Relaxed structures: P63/mmc Ti(10-10) on I41/amd Mo2N(001)

4 cells of Ti(10-10) on 3 of Mo2N(001), with [1-210] along [110]; the film is strained by +2.7% and −2.7% in the plane and −0.5% along its normal. The learned potential PET-MAD placed the film on the substrate, for up to three pairs of terminations. DFT then relaxed up to 6 Å on each side of the interface, with the rest of the substrate held and the rest of the film rigid, and the same atoms of each slab alone.

The interface (Mo36N18Ti40), relaxed in r2SCAN+rVV10:
94
Lattice="4.2552 4.2552 0 -8.5105 4.2552 0 0 0 35.84" pbc="T T F"
N -0.026 2.052 6.58
N -4.282 6.308 6.58
N -0.026 6.308 6.58
Mo -2.152 2.256 6.875
Mo 2.103 2.256 6.875
Mo -4.269 4.224 6.922
Mo -0.014 4.224 6.922
Mo -2.152 6.512 6.875
Mo -4.269 8.479 6.922
Mo -6.406 4.263 8.632
Mo -2.151 4.263 8.632
Mo 2.104 4.263 8.632
Mo -0.03 2.08 8.749
Mo -4.285 6.335 8.749
Mo -0.03 6.335 8.749
N -2.166 2.107 8.871
N 2.089 2.107 8.871
N -2.166 6.362 8.871
Mo -0.034 0.022 10.676
Mo -4.289 4.278 10.676
Mo -0.034 4.278 10.676
N -6.433 4.256 10.757
N -2.178 4.256 10.757
N 2.077 4.256 10.757
Mo -2.111 2.131 10.942
Mo -6.366 6.386 10.942
Mo -2.11 6.386 10.942
Mo -4.25 2.129 12.639
Mo -0.047 2.128 12.561
Mo -4.222 6.381 12.568
N -0.005 0.005 12.746
Mo -2.131 4.249 12.85
N -4.267 4.266 12.789
N 0.003 4.252 12.786
Mo -6.382 4.214 12.858
Mo 2.121 4.304 12.87
N -0.002 2.129 14.634
Mo -2.125 2.205 14.577
N -4.278 6.355 14.648
Mo -2.135 6.373 14.62
Mo -6.384 6.331 14.707
N -0.006 6.385 14.755
Mo -4.246 8.496 14.84
Mo -4.271 4.229 14.937
Mo -0.002 4.262 14.905
Mo 2.193 4.299 16.529
N -2.052 2.131 16.636
Mo -6.449 4.221 16.568
Mo 0.222 2.02 16.713
N -2.227 6.399 16.675
Mo -2.144 4.269 16.788
Mo -4.476 6.362 16.751
Mo -0.004 6.319 16.903
N 2.098 2.722 17.811
Ti 0.54 3.999 18.508
Ti -4.282 4.428 18.46
Ti -1.709 2.016 18.63
Ti -2.368 6.839 18.648
Ti 3.558 3.722 18.999
Ti -6.859 5.617 19.206
Ti -4.114 2.204 19.74
Ti -1.852 4.452 19.687
Ti -0.373 2.703 21.131
Ti -3.722 5.898 21.078
Ti -5.775 3.798 21.192
Ti 1.722 4.789 21.158
Ti -8.377 4.33 21.853
Ti -6.27 6.45 21.923
Ti -3.03 3.276 21.977
Ti -0.977 5.394 22.072
Ti -1.477 1.665 23.692
Ti 0.651 3.793 23.692
Ti -4.668 4.857 23.692
Ti -2.54 6.985 23.692
Ti -4.135 2.197 24.47
Ti -2.008 4.325 24.47
Ti -7.327 5.389 24.47
Ti -5.199 7.517 24.47
Ti -0.423 2.726 26.208
Ti -5.742 3.79 26.208
Ti 1.704 4.854 26.208
Ti -3.615 5.917 26.208
Ti -3.079 3.26 26.952
Ti -8.398 4.324 26.952
Ti -0.952 5.388 26.952
Ti -6.271 6.452 26.952
Ti -1.494 1.649 28.598
Ti 0.634 3.776 28.598
Ti -4.685 4.84 28.598
Ti -2.558 6.968 28.598
Ti -4.153 2.187 29.356
Ti -2.025 4.315 29.356
Ti -7.344 5.379 29.356
Ti -5.217 7.506 29.356

The strained slab of P63/mmc Ti(10-10) alone (Ti40), relaxed in r2SCAN+rVV10:
40
Lattice="4.2552 4.2552 0 -8.5105 4.2552 0 0 0 24" pbc="T T F"
Ti -1.448 1.645 6.633
Ti 0.45 3.546 6.643
Ti -4.851 4.586 6.629
Ti -2.501 6.944 6.643
Ti -2.126 4.208 7.401
Ti -7.405 5.246 7.37
Ti 0.073 6.277 7.403
Ti -5.282 7.376 7.443
Ti -0.5 2.59 9.11
Ti -5.803 3.646 9.109
Ti 1.641 4.709 9.105
Ti -3.694 5.782 9.096
Ti -3.155 3.116 9.861
Ti -1.03 5.243 9.855
Ti -6.341 6.316 9.858
Ti -4.222 8.427 9.855
Ti -1.554 1.525 11.608
Ti 0.573 3.652 11.608
Ti -4.745 4.716 11.608
Ti -2.618 6.844 11.608
Ti -2.085 4.184 12.386
Ti -7.404 5.248 12.386
Ti 0.042 6.312 12.386
Ti -5.277 7.376 12.386
Ti -0.501 2.585 14.124
Ti -5.82 3.649 14.124
Ti 1.627 4.713 14.124
Ti -3.692 5.777 14.124
Ti -3.157 3.12 14.868
Ti -1.029 5.247 14.868
Ti -6.348 6.311 14.868
Ti -4.22 8.439 14.868
Ti -1.571 1.508 16.514
Ti 0.556 3.636 16.514
Ti -4.763 4.699 16.514
Ti -2.635 6.827 16.514
Ti -2.103 4.174 17.271
Ti -7.422 5.238 17.271
Ti 0.025 6.302 17.271
Ti -5.294 7.366 17.271
